Relaxed structures from a DFT study of a vacancy of O next to interstitial H in HfO2 (P21/c); at a 4-fold site of O

They can include metastable forms, forms that only their symmetry keeps from distorting, and reference structures, such as a clean host or a free molecule. Many lattices were held, and may come from another functional. Learned potentials proposed many of the starting structures, and made any amorphous part.

A supercell with the defect (1 H, 32 Hf and 63 O atoms, charge -1), relaxed in r2SCAN:
96
Lattice="1.7293 0 -10.4475 9.3624 0 5.2101 -5.1136 -10.3633 0.0068" pbc="T T T"
O -1.314 -8.633 -9.636
Hf 0.496 -2.365 -9.261
Hf -2.456 -10.137 -8.931
O 4.387 -0.854 -8.675
O -0.803 -6.088 -8.62
H 2.393 -2.386 -8.331
O 1.053 -9.034 -7.948
O 0.882 -3.954 -7.898
O 1.535 -6.533 -7.716
O -1.758 -9.528 -7.021
O 3.334 -4.353 -7.001
Hf 5.074 -5.393 -6.754
Hf 5.103 -0.231 -6.757
Hf -0.044 -5.418 -6.723
Hf 2.127 -2.76 -6.417
Hf 2.188 -7.991 -6.314
Hf 7.342 -2.802 -6.284
O 3.892 -1.72 -6.08
O -1.22 -6.947 -6.017
O 3.92 -6.922 -6.034
O 0.622 -9.114 -5.335
O 5.739 -9.095 -5.343
O 0.587 -3.926 -5.322
O 5.738 -3.919 -5.348
O 1.112 -1.242 -5.154
O 1.104 -6.446 -5.108
O 6.223 -6.431 -5.118
O 6.211 -1.258 -5.126
O -2.19 -8.645 -4.401
O 2.934 -8.643 -4.417
O 8.06 -3.457 -4.396
O 2.915 -3.448 -4.45
Hf 4.621 -2.382 -4.174
Hf -0.465 -7.56 -4.129
Hf 4.659 -7.565 -4.141
Hf -0.454 -2.381 -4.143
Hf 1.766 -10.152 -3.697
Hf -3.373 -10.144 -3.696
Hf 6.879 -4.952 -3.707
Hf 1.763 -4.944 -3.727
O 3.477 -6.052 -3.438
O -1.629 -6.045 -3.409
O 3.471 -0.86 -3.438
O 8.597 -0.868 -3.429
O 5.31 -9.069 -2.732
O 0.168 -9.028 -2.727
O 0.189 -3.845 -2.712
O 5.287 -3.848 -2.748
O 0.679 -6.514 -2.494
O 5.771 -6.543 -2.503
O 0.685 -1.336 -2.512
O 5.782 -1.338 -2.516
O 2.517 -4.299 -1.855
O -2.619 -9.494 -1.799
O 2.474 -9.481 -1.821
O 7.563 -4.359 -1.778
Hf -0.871 -5.389 -1.506
Hf 4.223 -5.399 -1.542
Hf 4.226 -0.21 -1.542
Hf 9.322 -0.241 -1.533
Hf 1.319 -7.981 -1.086
Hf 6.423 -8.011 -1.09
Hf 1.346 -2.814 -1.091
Hf 6.43 -2.812 -1.106
O -2.062 -6.899 -0.801
O 3.04 -6.893 -0.811
O 3.06 -1.714 -0.826
O 8.132 -1.72 -0.804
O -0.246 -9.101 -0.112
O 4.858 -9.099 -0.108
O -0.214 -3.898 -0.092
O 4.892 -3.928 -0.131
O 0.242 -6.405 0.13
O 5.357 -6.435 0.109
O 5.369 -1.25 0.098
O 0.274 -1.221 0.111
O 2.2 -3.551 0.704
O 2.065 -8.636 0.806
O 7.176 -3.445 0.817
Hf -1.305 -7.535 1.099
Hf 3.78 -7.538 1.088
Hf 3.817 -2.38 1.07
Hf 0.896 -10.148 1.525
Hf 6.01 -4.962 1.523
Hf 0.887 -4.867 1.567
O 2.597 -6.048 1.813
O 7.736 -0.864 1.798
O 4.433 -9.017 2.497
O 4.45 -3.846 2.497
O 4.929 -6.51 2.718
O 4.955 -1.338 2.725
O 1.637 -9.497 3.419
O 6.763 -4.315 3.424
Hf 8.471 -0.225 3.698
Hf 5.572 -7.98 4.126
O 7.318 -1.711 4.44

A supercell with the defect (1 H, 32 Hf and 63 O atoms, charge -1), relaxed in HSE06:
96
Lattice="1.7293 0 -10.4475 9.3624 0 5.2101 -5.1136 -10.3633 0.0068" pbc="T T T"
O -1.298 -8.649 -9.659
Hf 0.495 -2.368 -9.257
Hf -2.449 -10.125 -8.937
O 4.372 -0.87 -8.657
O -0.817 -6.108 -8.601
H 2.397 -2.436 -8.353
O 1.066 -9.037 -7.958
O 0.883 -3.969 -7.902
O 1.521 -6.536 -7.705
O -1.742 -9.502 -7.042
O 3.343 -4.341 -7.016
Hf 5.071 -5.395 -6.753
Hf 5.097 -0.231 -6.758
Hf -0.048 -5.418 -6.722
Hf 2.13 -2.763 -6.421
Hf 2.191 -7.993 -6.314
Hf 7.347 -2.802 -6.283
O 3.878 -1.703 -6.064
O -1.236 -6.927 -5.994
O 3.909 -6.905 -6.015
O 5.751 -9.089 -5.353
O 5.748 -3.918 -5.357
O 0.633 -9.112 -5.344
O 0.597 -3.923 -5.328
O 1.091 -6.446 -5.099
O 6.213 -6.432 -5.109
O 6.198 -1.259 -5.119
O 1.099 -1.246 -5.144
O 2.926 -3.465 -4.468
O -2.179 -8.664 -4.419
O 2.946 -8.66 -4.434
O 8.068 -3.473 -4.412
Hf 4.615 -2.382 -4.176
Hf -0.471 -7.559 -4.128
Hf 4.654 -7.563 -4.141
Hf -0.458 -2.381 -4.142
Hf 1.771 -10.153 -3.697
Hf -3.369 -10.143 -3.696
Hf 6.884 -4.951 -3.707
Hf 1.767 -4.941 -3.728
O -1.641 -6.062 -3.389
O 3.466 -6.067 -3.421
O 3.461 -0.878 -3.421
O 8.591 -0.882 -3.41
O 5.296 -3.85 -2.757
O 5.323 -9.072 -2.743
O 0.18 -9.032 -2.736
O 0.2 -3.847 -2.718
O 0.666 -6.515 -2.484
O 5.757 -6.543 -2.494
O 0.674 -1.334 -2.502
O 5.773 -1.337 -2.508
O 2.528 -4.281 -1.872
O -2.607 -9.476 -1.818
O 2.487 -9.466 -1.838
O 7.571 -4.343 -1.794
Hf -0.875 -5.39 -1.505
Hf 4.218 -5.399 -1.541
Hf 4.223 -0.21 -1.543
Hf 9.318 -0.247 -1.53
Hf 1.325 -7.984 -1.088
Hf 6.427 -8.012 -1.09
Hf 1.352 -2.814 -1.09
Hf 6.433 -2.814 -1.105
O -2.072 -6.879 -0.783
O 3.031 -6.878 -0.795
O 3.048 -1.696 -0.807
O 8.12 -1.704 -0.785
O -0.233 -9.098 -0.122
O 4.87 -9.099 -0.118
O -0.203 -3.893 -0.098
O 4.901 -3.925 -0.138
O 0.231 -6.402 0.139
O 5.344 -6.435 0.119
O 5.356 -1.252 0.107
O 0.262 -1.218 0.123
O 2.21 -3.564 0.69
O 2.076 -8.652 0.788
O 7.186 -3.463 0.8
Hf -1.306 -7.53 1.1
Hf 3.774 -7.536 1.088
Hf 3.812 -2.378 1.071
Hf 0.902 -10.147 1.525
Hf 6.014 -4.96 1.524
Hf 0.892 -4.859 1.567
O 2.587 -6.061 1.829
O 7.725 -0.881 1.817
O 4.445 -9.018 2.488
O 4.459 -3.848 2.488
O 4.918 -6.508 2.727
O 4.943 -1.336 2.732
O 1.648 -9.481 3.402
O 6.774 -4.298 3.408
Hf 8.466 -0.226 3.701
Hf 5.578 -7.978 4.124
O 7.307 -1.695 4.459

A supercell with the defect (1 H, 32 Hf and 63 O atoms, charge -1), relaxed in PBEsol:
96
Lattice="1.7293 0 -10.4475 9.3624 0 5.2101 -5.1136 -10.3633 0.0068" pbc="T T T"
O -1.314 -8.633 -9.636
Hf 0.499 -2.363 -9.265
Hf -2.46 -10.137 -8.93
O 4.382 -0.857 -8.672
O -0.804 -6.087 -8.62
H 2.388 -2.38 -8.347
O 1.053 -9.033 -7.946
O 0.877 -3.948 -7.89
O 1.535 -6.532 -7.717
O -1.758 -9.531 -7.021
O 3.337 -4.349 -6.999
Hf 5.077 -5.398 -6.755
Hf 5.104 -0.237 -6.756
Hf -0.041 -5.425 -6.722
Hf 2.126 -2.771 -6.409
Hf 2.185 -7.996 -6.314
Hf 7.339 -2.808 -6.286
O 3.89 -1.722 -6.077
O -1.223 -6.948 -6.016
O 3.918 -6.922 -6.033
O 0.623 -9.116 -5.333
O 5.739 -9.098 -5.341
O 0.589 -3.928 -5.32
O 5.738 -3.92 -5.346
O 1.112 -1.242 -5.16
O 1.103 -6.446 -5.109
O 6.223 -6.431 -5.12
O 6.21 -1.258 -5.128
O -2.189 -8.645 -4.402
O 2.937 -8.643 -4.418
O 8.062 -3.457 -4.398
O 2.916 -3.447 -4.449
Hf 4.625 -2.376 -4.173
Hf -0.464 -7.557 -4.128
Hf 4.662 -7.561 -4.141
Hf -0.45 -2.376 -4.144
Hf -3.376 -10.139 -3.696
Hf 1.766 -10.148 -3.697
Hf 1.761 -4.941 -3.725
Hf 6.878 -4.948 -3.708
O 3.476 -6.053 -3.437
O -1.631 -6.045 -3.407
O 3.469 -0.859 -3.438
O 8.597 -0.868 -3.427
O 5.308 -9.069 -2.73
O 0.17 -9.027 -2.724
O 0.191 -3.844 -2.711
O 5.287 -3.847 -2.746
O 0.678 -6.515 -2.496
O 5.772 -6.546 -2.505
O 0.685 -1.336 -2.516
O 5.782 -1.34 -2.52
O 2.519 -4.302 -1.853
O -2.617 -9.494 -1.8
O 2.477 -9.483 -1.819
O 7.564 -4.362 -1.779
Hf -0.869 -5.395 -1.505
Hf 4.227 -5.405 -1.541
Hf 4.229 -0.214 -1.542
Hf 9.322 -0.243 -1.533
Hf 1.316 -7.985 -1.085
Hf 6.42 -8.017 -1.09
Hf 1.345 -2.818 -1.091
Hf 6.429 -2.818 -1.107
O -2.064 -6.899 -0.8
O 3.039 -6.895 -0.81
O 3.06 -1.715 -0.826
O 8.133 -1.721 -0.805
O -0.246 -9.101 -0.109
O 4.857 -9.101 -0.105
O -0.217 -3.898 -0.093
O 4.893 -3.929 -0.128
O 0.242 -6.402 0.129
O 5.356 -6.434 0.107
O 0.276 -1.223 0.105
O 5.371 -1.249 0.095
O 2.201 -3.544 0.705
O 2.066 -8.634 0.806
O 7.179 -3.445 0.815
Hf -1.303 -7.53 1.099
Hf 3.78 -7.53 1.09
Hf 3.821 -2.375 1.069
Hf 0.894 -10.143 1.525
Hf 6.009 -4.957 1.523
Hf 0.882 -4.854 1.569
O 2.595 -6.042 1.813
O 7.734 -0.863 1.798
O 4.434 -9.015 2.5
O 4.451 -3.844 2.499
O 4.928 -6.51 2.717
O 4.954 -1.338 2.722
O 1.639 -9.497 3.417
O 6.766 -4.315 3.422
Hf 8.473 -0.23 3.698
Hf 5.57 -7.985 4.127
O 7.315 -1.711 4.442

A supercell with the defect (1 H, 32 Hf and 63 O atoms, charge -1), relaxed in RPBE:
96
Lattice="1.7293 0 -10.4475 9.3624 0 5.2101 -5.1136 -10.3633 0.0068" pbc="T T T"
O -1.345 -8.606 -9.591
Hf 0.503 -2.356 -9.261
Hf -2.472 -10.158 -8.914
O -0.782 -6.051 -8.655
O 4.402 -0.831 -8.704
H 2.403 -2.38 -8.345
O 1.034 -9.028 -7.935
O 0.863 -3.931 -7.886
O 1.549 -6.53 -7.726
O -1.798 -9.585 -6.972
O 3.309 -4.375 -6.968
Hf 5.075 -5.39 -6.757
Hf 5.107 -0.233 -6.756
Hf -0.043 -5.419 -6.722
Hf 2.121 -2.748 -6.425
Hf 2.183 -7.989 -6.313
Hf 7.34 -2.803 -6.284
O -1.193 -6.991 -6.059
O 3.941 -6.956 -6.069
O 3.92 -1.76 -6.115
O 0.605 -9.118 -5.323
O 5.72 -9.108 -5.328
O 0.575 -3.928 -5.316
O 5.723 -3.922 -5.338
O 1.133 -1.234 -5.173
O 1.118 -6.441 -5.118
O 6.237 -6.426 -5.129
O 6.228 -1.253 -5.136
O -2.218 -8.599 -4.361
O 2.908 -8.603 -4.381
O 2.888 -3.404 -4.417
O 8.04 -3.419 -4.362
Hf 4.624 -2.379 -4.176
Hf -0.46 -7.559 -4.129
Hf 4.664 -7.564 -4.143
Hf -0.448 -2.379 -4.147
Hf -3.376 -10.14 -3.696
Hf 1.761 -10.15 -3.694
Hf 1.762 -4.941 -3.729
Hf 6.875 -4.948 -3.707
O 3.504 -6.014 -3.477
O 3.497 -0.817 -3.477
O 8.621 -0.829 -3.468
O -1.603 -6.006 -3.447
O 5.29 -9.059 -2.719
O 0.154 -9.018 -2.714
O 0.173 -3.839 -2.704
O 5.273 -3.84 -2.739
O 0.696 -6.515 -2.505
O 5.789 -6.546 -2.515
O 0.701 -1.339 -2.527
O 5.797 -1.341 -2.528
O -2.643 -9.53 -1.763
O 2.453 -9.518 -1.783
O 2.499 -4.332 -1.83
O 7.536 -4.398 -1.74
Hf -0.867 -5.39 -1.506
Hf 4.23 -5.398 -1.545
Hf 4.229 -0.208 -1.543
Hf 9.334 -0.237 -1.543
Hf 1.315 -7.979 -1.082
Hf 6.417 -8.011 -1.088
Hf 1.343 -2.816 -1.093
Hf 6.429 -2.81 -1.107
O 3.084 -1.748 -0.863
O -2.04 -6.938 -0.836
O 3.062 -6.924 -0.843
O 8.162 -1.758 -0.846
O -0.262 -9.106 -0.099
O 4.839 -9.103 -0.096
O -0.231 -3.901 -0.083
O 4.882 -3.933 -0.121
O 0.256 -6.4 0.122
O 5.373 -6.431 0.099
O 0.295 -1.226 0.099
O 5.386 -1.245 0.087
O 2.195 -3.537 0.719
O 2.041 -8.599 0.842
O 7.154 -3.404 0.854
Hf -1.307 -7.537 1.098
Hf 3.783 -7.535 1.09
Hf 3.825 -2.38 1.067
Hf 0.892 -10.146 1.527
Hf 6.009 -4.961 1.524
Hf 0.88 -4.862 1.571
O 2.611 -6.018 1.786
O 7.761 -0.824 1.759
O 4.417 -9.011 2.511
O 4.436 -3.841 2.508
O 4.943 -6.513 2.71
O 4.97 -1.342 2.714
O 1.613 -9.531 3.454
O 6.741 -4.353 3.459
Hf 8.475 -0.224 3.694
Hf 5.566 -7.984 4.134
O 7.342 -1.746 4.404
